Relaxed structures from a DFT study of the asymmetric 81° grain boundary (4 -1 -3)/(2 -1 -15) in D023 Al3Zr

They can include metastable forms and reference structures, such as a clean host or a free molecule. Learned potentials proposed many of the starting structures, and made any amorphous part.

A form of the boundary (204 Al and 68 Zr atoms), relaxed in r2SCAN:
272
Lattice="9.0065 0 -0.0063 -4.445 15.9222 -0.0041 -1.2212 -4.4253 33.229" pbc="T T T"
Al 4.503 0 0
Al -1.545 13.454 0.102
Al 5.895 10.991 0.199
Zr 4.207 8.502 0.334
Al 2.726 6.059 0.493
Al 8.568 1.142 0.737
Zr 1.247 3.625 0.654
Al 2.548 14.606 0.826
Al 0.943 12.139 0.932
Al -0.657 9.655 1.057
Al 6.786 7.198 1.209
Zr 5.094 4.71 1.326
Al 3.622 2.288 1.434
Zr 2.134 -0.147 1.565
Al 5.005 13.273 1.641
Al 3.446 10.811 1.768
Al 1.829 8.309 1.915
Al 0.243 5.858 2.078
Zr 6.007 0.94 2.25
Al 7.687 3.407 2.205
Al 0.053 14.435 2.438
Zr -1.43 11.966 2.494
Al 5.896 9.477 2.627
Al 4.309 7.006 2.763
Al 2.711 4.533 2.934
Al 8.603 -0.343 3.112
Al 1.121 2.078 3.079
Zr 2.458 13.058 3.17
Al 0.945 10.589 3.276
Zr -0.537 8.162 3.519
Al 6.794 5.682 3.636
Al 3.585 0.914 3.778
Al 5.212 3.237 3.754
Al -2.531 14.212 3.885
Al 5.018 11.764 4.048
Zr 3.302 9.244 4.128
Al 1.808 6.805 4.387
Al 6.281 -0.513 4.628
Al 7.733 1.929 4.641
Zr 0.356 4.38 4.558
Al 0.096 12.772 4.705
Al -1.538 10.421 4.916
Al 5.913 7.952 5.016
Zr 4.18 5.498 5.157
Al 2.728 3.021 5.36
Al 2.481 11.558 5.518
Zr 1.341 0.589 5.592
Al 4.185 14.069 5.553
Al -0.663 15.076 5.615
Al 0.895 9.118 5.741
Al -0.677 6.599 5.995
Zr 5.124 1.596 6.085
Al 6.764 4.179 6.07
Al 5.031 10.182 6.335
Zr -2.25 12.824 6.302
Al 3.428 7.862 6.563
Zr 1.481 13.847 6.9
Al 7.752 0.403 6.968
Al 1.779 5.21 6.992
Al 0.012 11.402 7.064
Al 0.405 2.894 7.25
Al 5.894 6.515 7.426
Al 4.171 3.929 7.481
Zr -1.417 8.928 7.47
Al 4.049 12.261 7.631
Zr 2.324 10.135 7.865
Al 1.057 7.544 7.982
Al 3.46 -0.57 8.072
Al 6.837 2.624 8.311
Al -2.563 11.22 8.575
Zr -3.783 14.518 8.587
Zr -0.79 5.282 8.73
Al 3.538 6.307 8.7
Al 4.344 1.828 8.948
Al 4.927 9.028 8.898
Al 1.657 1.256 9.073
Al 2.57 13.738 9.366
Zr -0.205 12.892 9.559
Al 7.873 0.442 9.78
Al 5.427 4.642 9.807
Zr 2.582 3.844 9.999
Al 2.552 8.53 10.037
Al -0.185 7.923 10.224
Al 5.278 -0.348 10.27
Al -0.148 3.096 10.539
Al 6.209 7.172 10.469
Zr 3.581 11.34 10.538
Al -2.845 12.581 10.559
Al 2.597 -0.928 10.727
Al 0.801 10.531 10.826
Zr 6.179 2.247 11.13
Al 3.437 6.356 11.301
Zr -2.005 9.92 11.318
Al -4.717 14.167 11.347
Al 0.741 5.678 11.485
Al 3.464 1.619 11.641
Al 1.667 13.221 11.808
Zr 0.756 0.793 11.98
Al -1.912 4.939 12.029
Al 4.382 9.075 11.983
Al -0.938 12.496 12.317
Al 4.401 4.155 12.519
Al 7.045 0.055 12.649
Zr 1.646 8.365 12.589
Al -3.777 11.724 12.845
Al 1.663 3.456 12.943
Al -1.075 7.615 12.867
Zr 4.337 -0.777 13.006
Al 2.549 11.012 13.232
Al -1.025 2.683 13.446
Al 1.627 -1.483 13.548
Zr 5.271 6.875 13.462
Al -0.162 10.252 13.697
Al 2.56 6.084 13.922
Al 5.254 1.915 13.962
Zr 3.465 13.629 14.01
Al -2.819 9.503 14.175
Al 2.542 1.187 14.406
Zr -0.15 5.397 14.39
Al 0.777 12.948 14.614
Al 3.486 8.763 14.718
Al 6.167 4.572 14.796
Al -0.151 0.427 14.899
Zr -1.922 12.114 14.972
Al 0.752 7.998 15.198
Al 6.144 -0.33 15.395
Zr 3.462 3.882 15.382
Al 4.371 11.435 15.576
Al 0.75 3.069 15.729
Al -1.947 7.242 15.651
Al 3.431 -1.077 15.866
Zr 1.669 10.601 15.926
Al 4.364 6.489 16.15
Zr 7.053 2.384 16.338
Al 0.735 -1.837 16.355
Al -1.035 9.917 16.506
Al 1.659 5.741 16.613
Al 4.352 1.565 16.72
Zr -3.736 9.098 16.888
Al 2.582 13.319 16.871
Al -1.047 4.993 17.076
Zr 1.648 0.881 17.3
Al -0.114 12.559 17.36
Al 2.567 8.413 17.497
Al 5.264 4.24 17.576
Al -1.053 0.047 17.65
Zr -0.145 7.6 17.844
Al -2.827 11.812 17.831
Al 2.565 3.484 18.028
Zr 5.239 -0.632 18.254
Al 3.468 11.055 18.328
Al -2.85 6.91 18.43
Al -0.169 2.719 18.508
Al 2.541 -1.467 18.612
Zr 3.467 6.085 18.836
Al 0.775 10.295 18.821
Al 6.136 1.979 19.051
Zr -0.148 -2.147 19.216
Al 0.757 5.398 19.304
Al -1.937 9.567 19.264
Al 3.479 1.23 19.53
Al 1.69 12.965 19.679
Zr -1.954 4.607 19.765
Al 4.343 8.799 19.78
Al 0.768 0.47 19.994
Zr -1.02 12.259 20.22
Al 1.654 8.026 20.283
Al 7.094 -0.242 20.381
Al 4.392 3.867 20.359
Zr 1.671 3.117 20.637
Al -3.728 11.427 20.577
Al -1.084 7.327 20.708
Al 4.255 -1.014 20.91
Al -1.065 2.407 21.243
Al 5.229 6.543 21.197
Zr 2.561 10.689 21.246
Al 1.651 -1.739 21.418
Al -0.147 9.863 21.585
Al 2.576 5.804 21.741
Al 8.034 -2.685 21.879
Zr 5.322 1.562 21.908
Al -0.12 5.126 21.925
Zr -2.862 9.235 22.096
Al 2.516 0.951 22.4
Al 0.72 12.41 22.499
Al 6.162 -1.099 22.668
Zr -0.264 0.142 22.689
Al 3.465 8.386 22.687
Al 6.114 4.31 22.751
Al 3.502 3.559 23.002
Al -1.961 11.83 22.956
Al 0.765 2.952 23.189
Zr 0.735 7.638 23.227
Al -2.11 6.84 23.419
Al -4.556 11.04 23.446
Zr 3.522 -1.41 23.667
Al 0.747 -2.256 23.86
Al 1.66 10.226 24.153
Al -1.61 2.454 24.328
Al -1.027 9.654 24.279
Al -0.221 5.175 24.526
Zr 4.107 6.2 24.496
Zr 7.1 -3.036 24.64
Al 5.88 0.262 24.651
Al -3.52 8.858 24.915
Al 2.26 3.938 25.244
Al -0.143 12.052 25.154
Zr 0.993 1.347 25.361
Al -0.732 -0.779 25.595
Al -0.854 7.553 25.745
Zr 4.734 2.554 25.756
Al -2.576 4.967 25.8
Al 2.912 8.588 25.976
Al 3.305 0.08 26.162
Al 1.538 6.272 26.234
Zr 1.836 -2.365 26.326
Al -4.435 11.079 26.258
Al -0.111 3.62 26.663
Zr 5.567 -1.342 26.924
Al -1.714 1.3 26.891
Zr -1.807 9.886 27.141
Al 3.994 4.883 27.231
Al -3.447 7.303 27.156
Al 2.422 2.364 27.486
Al 3.98 -3.594 27.611
Zr 1.976 10.893 27.634
Al -0.868 -2.587 27.673
Al 0.836 -0.076 27.708
Al 0.589 8.461 27.866
Zr -0.863 5.983 28.069
Al -2.596 3.53 28.21
Al 4.855 1.061 28.31
Al 3.221 -1.29 28.521
Al -4.416 9.553 28.585
Al -2.964 11.995 28.598
Zr 2.961 7.102 28.669
Al 1.509 4.677 28.839
Zr 0.015 2.238 29.098
Al -1.701 -0.282 29.179
Al 5.848 -2.73 29.341
Al -0.268 10.568 29.448
Al -1.895 8.245 29.472
Al -3.476 5.8 29.59
Zr 3.854 3.32 29.707
Al 2.372 0.893 29.951
Zr 0.859 -1.577 30.056
Al 2.196 9.404 30.147
Al -5.286 11.825 30.114
Al 0.606 6.949 30.292
Al -0.992 4.476 30.463
Al -2.579 2.004 30.599
Zr 4.747 -0.484 30.732
Al 3.264 -2.953 30.788
Al -4.37 8.075 31.021
Zr -2.689 10.542 30.976
Al 3.074 5.624 31.148
Al 1.488 3.173 31.311
Al -0.129 0.671 31.459
Al -1.687 -1.791 31.585
Zr 1.183 11.629 31.661
Al -0.304 9.194 31.793
Zr -1.777 6.771 31.9
Al -3.469 4.284 32.017
Al 3.974 1.827 32.169
Al 2.374 -0.657 32.294
Al 0.769 -3.124 32.4
Al -5.251 10.34 32.489
Zr 2.07 7.857 32.573
Al 0.591 5.423 32.733
Zr -0.89 2.98 32.892
Al -2.578 0.491 33.027
Al 4.862 -1.972 33.124

A form of the boundary (198 Al and 66 Zr atoms), relaxed in r2SCAN:
264
Lattice="9.0065 0 -0.0019 -4.445 15.9222 0.0033 3.1206 6.676 32.5043" pbc="T T T"
Al 4.503 0 0
Zr -1.431 13.48 0.146
Al 5.89 10.995 0.257
Al 4.328 8.536 0.362
Al 2.738 6.062 0.476
Al 1.145 3.601 0.588
Al 8.569 1.143 0.714
Zr 2.42 14.56 0.832
Al 0.931 12.124 0.974
Zr -0.535 9.695 1.129
Al 6.786 7.215 1.213
Al 5.212 4.747 1.3
Al 3.62 2.278 1.419
Al -2.422 15.733 1.544
Al 5.005 13.268 1.686
Zr 3.294 10.782 1.779
Al 1.837 8.342 1.889
Zr 0.355 5.914 2.048
Al 7.689 3.427 2.148
Al 6.102 0.946 2.27
Al 0.046 14.399 2.411
Al -1.551 11.93 2.561
Zr 4.205 6.997 2.732
Al 5.897 9.508 2.654
Al 2.731 4.548 2.842
Zr 1.279 2.118 3.014
Al 4.126 15.549 3.092
Al 2.513 13.077 3.261
Al 0.916 10.599 3.437
Al -0.66 8.154 3.534
Al 6.796 5.709 3.591
Zr 5.097 3.175 3.655
Al -0.815 16.668 3.859
Zr -2.314 14.254 3.951
Al 3.396 9.344 4.145
Al 4.996 11.79 4.101
Al 1.8 6.834 4.28
Al 0.298 4.368 4.445
Al 7.726 1.889 4.497
Zr 1.515 15.323 4.626
Al 5.935 8.038 5.007
Zr -1.431 10.455 5.05
Al 0 12.852 4.963
Al 4.246 5.421 5.077
Al 2.774 3.007 5.302
Al -3.264 16.492 5.4
Al 4.098 14.101 5.464
Zr 2.38 11.539 5.633
Al 6.807 4.078 5.768
Zr -0.433 6.644 5.986
Al 5.255 1.664 6.183
Zr 3.311 7.724 6.325
Al -0.823 15.056 6.334
Al 4.854 10.238 6.398
Al 6.409 12.722 6.393
Al 0.893 9.34 6.646
Zr 0.415 2.873 6.85
Al 1.906 5.285 6.754
Al 3.249 16.41 6.833
Al 5.939 6.322 7.025
Al 1.501 13.779 7.097
Zr 4.238 3.985 7.555
Al 7.402 8.91 7.551
Al 3.942 12.679 7.74
Al -1.371 17.23 7.663
Zr 5.713 15.135 7.839
Zr -0.519 11.633 8.152
Al 7.256 4.199 8.294
Al 4.865 8.289 8.376
Al 1.688 7.411 8.507
Al 8.176 6.711 8.962
Zr 2.911 10.112 9.014
Al 5.745 10.968 9.009
Al 2.925 14.973 9.011
Al 1.993 2.887 9.304
Al 0.209 14.286 9.326
Al 5.56 5.901 9.604
Zr 3.89 17.673 9.637
Al 0.211 9.398 9.78
Al 2.894 5.306 9.914
Al 6.662 13.438 9.909
Al 1.099 17.038 9.913
Al 9.16 4.513 10.338
Zr 6.546 8.598 10.404
Al 3.834 12.721 10.375
Zr -1.543 16.234 10.619
Al 1.125 12.012 10.666
Al 6.459 3.638 10.878
Al 3.776 7.943 10.904
Al 4.798 15.339 10.964
Zr 1.069 7.067 11.24
Al 7.502 11.242 11.229
Al 3.827 2.984 11.322
Al 4.754 10.496 11.709
Zr 2.054 14.714 11.686
Al 7.404 6.326 11.801
Al 5.676 18.105 11.851
Al 2.016 9.782 12.127
Al -0.644 13.934 12.06
Zr 4.714 5.544 12.238
Al 2.979 17.333 12.325
Zr 5.659 13.205 12.641
Al 2.009 4.817 12.677
Al 8.351 8.995 12.66
Al 0.243 16.613 12.814
Al 2.942 12.401 13.035
Zr 8.317 4.003 13.121
Al 5.606 8.231 13.166
Al 6.565 15.84 13.329
Al 2.891 7.489 13.616
Zr 0.25 11.714 13.581
Al 5.606 3.329 13.727
Al 3.86 15.07 13.831
Al 6.55 10.884 13.964
Al 9.215 6.712 14.095
Zr -1.55 18.437 14.089
Al 1.148 14.324 14.325
Zr 3.831 10.202 14.548
Al 6.517 5.967 14.58
Al 4.763 17.748 14.691
Al 7.456 13.56 14.815
Al 1.128 9.375 14.917
Zr 2.061 16.922 15.03
Al 3.799 5.221 15.05
Al 4.755 12.806 15.297
Al 10.115 4.466 15.527
Zr 7.429 8.694 15.515
Al -0.643 16.241 15.639
Al 2.035 12.049 15.775
Al 4.719 7.869 15.892
Al 7.416 3.716 16.014
Zr 5.659 15.416 16.015
Al 8.341 11.302 16.25
Zr 2.016 7.187 16.489
Al 0.259 18.887 16.49
Al 2.956 14.734 16.612
Al 5.64 10.554 16.729
Al 8.318 6.362 16.865
Zr 0.246 13.909 16.989
Al -2.44 18.137 16.977
Al 2.92 9.797 17.207
Zr 5.614 5.681 17.474
Al 3.876 17.382 17.454
Al 6.547 13.228 17.587
Al 0.22 9.043 17.689
Al 2.912 4.855 17.813
Al 1.158 16.636 17.924
Zr 3.844 12.401 17.956
Al 6.527 8.279 18.179
Zr 9.225 4.166 18.415
Al -1.54 15.891 18.409
Al 1.125 11.719 18.54
Al 3.816 7.533 18.673
Al 2.069 19.274 18.777
Zr 7.425 10.889 18.923
Al 4.784 15.114 18.888
Al 1.11 6.763 19.175
Al 2.069 14.372 19.338
Zr -0.642 18.6 19.383
Al 4.733 10.202 19.469
Al 7.432 5.99 19.69
Al -0.676 13.608 19.844
Al 5.666 17.786 19.827
Zr 2.017 9.398 19.863
Al 4.696 5.27 20.179
Zr 2.961 17.059 20.266
Al 8.319 8.67 20.444
Al 5.659 12.821 20.377
Al 1.999 4.498 20.653
Al 0.271 16.277 20.703
Zr 5.622 7.889 20.818
Al 2.921 12.107 20.795
Al 3.848 19.619 21.182
Al 0.173 11.361 21.275
Zr 6.607 15.536 21.264
Al 2.877 7.264 21.54
Al 3.899 14.66 21.6
Al 1.216 18.965 21.626
Al 6.55 10.591 21.838
Zr 9.218 6.369 21.885
Al 3.841 9.882 22.129
Zr 1.129 14.005 22.1
Al -1.485 18.09 22.166
Al 6.576 5.565 22.591
Al 1.013 9.165 22.595
Al 4.781 17.297 22.59
Al 7.464 13.205 22.724
Zr 3.785 4.93 22.867
Al 2.115 16.702 22.9
Al 7.466 8.317 23.178
Al 5.682 19.716 23.2
Al 4.75 7.63 23.493
Al 1.931 11.635 23.495
Zr 4.764 12.491 23.49
Al -0.5 15.892 23.542
Al 5.987 15.192 23.997
Al 2.811 14.314 24.128
Al 0.419 18.404 24.21
Zr 8.194 10.97 24.352
Zr 1.962 7.468 24.665
Al 9.046 5.373 24.841
Al 3.733 9.924 24.764
Zr 3.437 18.618 24.949
Al 0.273 13.693 24.953
Al 6.175 8.824 25.407
Al 1.736 16.281 25.479
Al 4.426 6.193 25.671
Zr 7.26 19.73 25.654
Al 5.769 17.318 25.75
Al 6.782 13.263 25.858
Al 1.266 9.881 26.111
Al 2.821 12.365 26.106
Al 8.498 7.547 26.17
Zr 4.364 14.879 26.179
Al 2.42 20.939 26.321
Zr 8.108 15.959 26.518
Al 0.868 18.525 26.736
Zr 5.295 11.064 26.871
Al 3.577 8.502 27.041
Al 10.939 6.111 27.104
Al 4.901 19.596 27.202
Al 3.429 17.182 27.427
Al 7.675 9.751 27.541
Zr 9.106 12.148 27.454
Al 1.74 14.565 27.497
Zr 6.16 7.28 27.878
Al -0.051 20.714 28.007
Al 7.377 18.235 28.059
Al 5.875 15.769 28.224
Al 2.679 10.813 28.403
Al 4.279 13.259 28.359
Al 8.491 5.935 28.645
Zr 9.989 8.349 28.553
Zr 2.578 19.428 28.849
Al 0.879 16.894 28.913
Al 8.335 14.449 28.97
Al 6.759 12.004 29.067
Al 5.162 9.526 29.243
Al 3.549 7.054 29.412
Zr 6.396 20.485 29.49
Al 4.944 18.055 29.662
Zr 3.47 15.606 29.772
Al 9.226 10.673 29.943
Al 1.778 13.095 29.85
Al 7.629 8.204 30.093
Al 1.573 21.657 30.234
Al -0.014 19.176 30.356
Zr 7.321 16.689 30.456
Al 5.838 14.261 30.615
Zr 4.381 11.821 30.725
Al 2.67 9.335 30.818
Al 10.097 6.87 30.96
Al 4.055 20.325 31.085
Al 2.463 17.856 31.204
Al 0.889 15.388 31.291
Zr 8.21 12.908 31.375
Al 6.744 10.479 31.53
Zr 5.255 8.043 31.672
Al -0.894 21.46 31.79
Al 6.53 19.002 31.916
Al 4.938 16.541 32.028
Al 3.347 14.067 32.142
Al 1.785 11.608 32.248
Zr 9.106 9.123 32.358

A form of the boundary (204 Al and 68 Zr atoms), relaxed in r2SCAN:
272
Lattice="9.0065 0 0.0064 -4.445 15.9222 0.0009 4.3522 5.5465 33.0641" pbc="T T T"
Al 4.503 0 0
Al -1.543 13.455 0.121
Al 5.888 11 0.23
Zr 4.204 8.499 0.342
Al 2.73 6.061 0.486
Zr 1.255 3.638 0.625
Al 8.563 1.14 0.71
Al 2.536 14.591 0.839
Al 0.942 12.133 0.958
Al -0.631 9.683 1.063
Al 6.794 7.218 1.187
Zr 5.1 4.704 1.321
Al 3.623 2.271 1.433
Zr -2.304 15.764 1.583
Al 4.994 13.252 1.675
Al 3.43 10.808 1.806
Al 1.852 8.359 1.914
Al 0.265 5.888 2.03
Al 7.675 3.429 2.158
Zr 5.975 0.909 2.253
Al 0.048 14.403 2.414
Zr -1.422 11.969 2.541
Al 5.898 9.518 2.596
Al 4.32 7.024 2.767
Al 2.762 4.528 2.917
Al 1.158 2.09 2.977
Al 4.098 15.513 3.085
Zr 2.402 13.035 3.229
Al 0.957 10.624 3.366
Al 6.816 5.746 3.541
Zr -0.487 8.229 3.473
Al 5.182 3.179 3.765
Al 3.649 0.798 3.888
Al -2.431 14.18 3.939
Al 4.978 11.735 4.106
Zr 3.317 9.265 4.197
Al 1.905 6.84 4.311
Zr 0.417 4.388 4.427
Al 7.671 1.847 4.457
Al 1.593 15.341 4.718
Al 0.027 12.857 4.833
Al 5.926 8.078 4.891
Al -1.522 10.469 4.941
Zr 4.243 5.458 5.155
Zr -3.214 16.452 5.279
Al 4.08 14.002 5.458
Al 2.716 3.029 5.555
Al 6.918 4.172 5.705
Al 2.463 11.482 5.696
Al -0.461 6.711 5.751
Al 0.991 9.151 5.874
Al -0.821 15.166 6.207
Zr 5.139 1.708 6.3
Zr -2.342 12.794 6.405
Al 4.953 10.145 6.543
Al 9.114 2.626 6.73
Al 3.221 16.268 6.743
Al 2.02 5.47 6.773
Al 3.444 7.836 6.834
Al 6.018 6.578 6.951
Zr 1.444 13.637 7.104
Zr 7.586 8.883 7.287
Al -0.139 11.365 7.418
Al 4.055 12.486 7.677
Al 5.489 15.184 7.743
Al -1.87 17.138 7.72
Zr 8.628 5.099 7.916
Al 5.98 4.262 8.105
Al 0.989 7.594 8.207
Zr 2.184 10.205 8.487
Zr 3.407 3.638 8.6
Al 6.316 11.134 8.611
Al 1.759 15.655 8.75
Al -0.917 14.493 8.881
Al 9.83 2.875 9.24
Al 4.302 6.245 9.157
Al 6.982 6.806 9.205
Zr 7.147 2.137 9.503
Al 5.534 13.544 9.69
Al 1.694 5.445 9.806
Al -0.766 9.799 9.894
Al -0.033 17.255 9.863
Zr 5.362 8.793 9.972
Al 2.754 12.954 9.951
Al 0.099 12.241 10.363
Zr -2.68 16.379 10.423
Al 8.005 4.64 10.484
Al 2.649 8.132 10.564
Al 5.289 3.915 10.78
Al 3.607 15.669 10.824
Zr -0.029 7.274 11.011
Al 6.239 11.365 11.187
Al 2.636 3.143 11.288
Zr 0.889 14.886 11.297
Al 3.566 10.699 11.353
Al 8.906 2.322 11.763
Al 6.215 6.637 11.752
Al -1.774 14.085 11.823
Zr 3.51 5.763 11.984
Al 0.921 9.934 11.992
Al 1.775 17.535 12.178
Zr 4.498 13.396 12.355
Al 7.174 9.167 12.479
Al 9.832 5.058 12.632
Al -0.906 16.758 12.642
Al 1.794 12.58 12.717
Al 4.444 8.466 12.898
Zr 7.106 4.217 13.009
Al 5.406 16.002 13.132
Al 1.756 7.677 13.409
Zr -0.902 11.883 13.353
Al 4.414 3.526 13.542
Al 2.689 15.269 13.578
Al 5.371 11.106 13.809
Zr 10.73 2.685 13.921
Al 8.065 6.926 13.923
Al 0.002 14.5 14.071
Zr 2.666 10.398 14.306
Al 5.319 6.183 14.402
Al 3.584 17.915 14.496
Al 6.299 13.745 14.581
Al -0.034 9.577 14.726
Al 2.632 5.423 14.862
Zr 0.887 17.107 14.854
Al 3.58 12.998 15.056
Zr 6.261 8.887 15.319
Al 8.945 4.66 15.359
Al -1.809 16.403 15.427
Al 0.882 12.245 15.539
Al 3.548 8.083 15.692
Al 6.235 3.911 15.823
Zr 4.499 15.59 15.809
Al 7.181 11.488 16.048
Al 3.533 3.16 16.29
Zr 9.846 7.39 16.287
Al 1.79 14.907 16.379
Al 4.469 10.739 16.53
Al 7.123 6.562 16.692
Zr -0.933 14.079 16.785
Al 5.381 18.308 16.781
Al 1.733 9.981 17.023
Al 2.679 17.557 17.248
Zr 4.415 5.879 17.262
Al 5.365 13.385 17.38
Al 8.031 9.223 17.532
Al 10.723 5.065 17.644
Al -0.031 16.809 17.713
Zr 2.653 12.582 17.752
Al 5.334 8.47 18.015
Zr 8.027 4.361 18.217
Al 6.282 16.045 18.21
Al 8.948 11.891 18.346
Al 2.614 7.723 18.49
Al 5.329 3.554 18.575
Al 3.595 15.285 18.67
Zr 6.248 11.071 18.766
Al 8.912 6.969 19.001
Al 0.849 14.543 19.148
Zr -1.817 18.784 19.15
Al 3.543 10.363 19.262
Al 6.225 6.2 19.493
Al 4.5 17.942 19.53
Zr 9.816 9.586 19.718
Al 7.158 13.791 19.662
Al 3.507 5.467 19.939
Zr 1.808 17.252 20.062
Al 4.47 13.002 20.173
Al 9.819 4.711 20.43
Al 7.12 8.888 20.355
Al -0.919 16.411 20.439
Al 1.739 12.302 20.592
Zr 4.416 8.073 20.716
Al 7.138 3.934 20.893
Al 7.993 11.535 21.08
Zr 5.404 15.706 21.088
Al 10.688 7.384 21.248
Al 2.699 14.831 21.319
Al 0.007 19.147 21.309
Al 5.347 10.77 21.718
Zr 8.024 6.583 21.774
Al 6.278 18.325 21.783
Al 2.675 10.104 21.885
Zr 8.942 14.195 22.061
Al 5.307 5.8 22.247
Al 3.625 17.554 22.291
Al 6.265 13.336 22.508
Zr 11.593 5.089 22.649
Al 0.908 16.829 22.588
Al 8.815 9.228 22.709
Al 6.16 8.515 23.121
Zr 3.551 12.676 23.099
Al 8.947 4.214 23.209
Al 9.679 11.67 23.178
Al 7.219 16.023 23.266
Al 3.38 7.925 23.382
Zr 1.766 19.332 23.568
Al -0.916 18.594 23.831
Al 1.932 14.663 23.867
Al 4.612 15.223 23.914
Al 9.831 6.975 24.191
Al 7.154 5.814 24.321
Al 2.598 10.334 24.461
Zr 5.506 17.83 24.471
Zr 6.73 11.263 24.585
Al 7.925 13.875 24.865
Al 2.934 17.206 24.966
Zr 0.286 16.37 25.155
Al 3.425 6.284 25.329
Al 10.783 4.331 25.352
Al 4.859 8.983 25.394
Al 9.053 10.104 25.653
Zr 1.328 12.586 25.784
Zr 7.469 7.832 25.967
Al 2.896 14.891 26.12
Al 5.47 13.633 26.238
Al 5.693 5.201 26.329
Al 6.893 15.999 26.298
Al -0.2 18.842 26.342
Al 3.961 11.324 26.528
Zr 11.256 8.674 26.666
Zr 3.775 19.761 26.771
Al 9.735 6.303 26.864
Al 7.923 12.318 27.198
Al 9.374 14.757 27.321
Al 6.451 9.986 27.375
Al 1.996 17.296 27.367
Al 6.198 18.44 27.516
Al 4.834 7.467 27.613
Zr 12.128 5.016 27.793
Zr 4.67 16.011 27.916
Al 10.436 11 28.13
Al 8.887 8.612 28.238
Al 2.988 13.391 28.18
Al 7.32 6.127 28.353
Zr 8.497 17.08 28.644
Al 1.243 19.622 28.615
Al 7.009 14.628 28.761
Zr 5.596 12.204 28.874
Al 3.936 9.733 28.965
Al 11.344 7.288 29.133
Al 5.264 20.671 29.183
Al 3.732 18.289 29.306
Al 2.098 15.723 29.531
Zr 9.401 13.24 29.599
Al 7.957 10.845 29.705
Zr 6.512 8.434 29.842
Al 4.815 5.956 29.987
Al 7.756 19.379 30.095
Al 6.152 16.94 30.155
Al 4.593 14.444 30.305
Zr 10.335 9.5 30.531
Al 3.016 11.951 30.475
Al 8.866 7.066 30.658
Zr 2.939 20.56 30.819
Al 1.239 18.039 30.913
Al 8.649 15.581 31.041
Al 7.062 13.11 31.157
Al 5.484 10.66 31.265
Al 3.919 8.217 31.397
Zr 11.217 5.705 31.488
Al 5.291 19.198 31.639
Zr 3.813 16.764 31.751
Al 2.12 14.251 31.884
Al 9.545 11.786 32.009
Al 7.971 9.336 32.114
Al 6.377 6.878 32.233
Zr 7.658 17.831 32.447
Al 0.35 20.329 32.361
Al 6.183 15.407 32.586
Zr 4.709 12.969 32.73
Al 3.025 10.469 32.842
Al 10.457 8.014 32.951
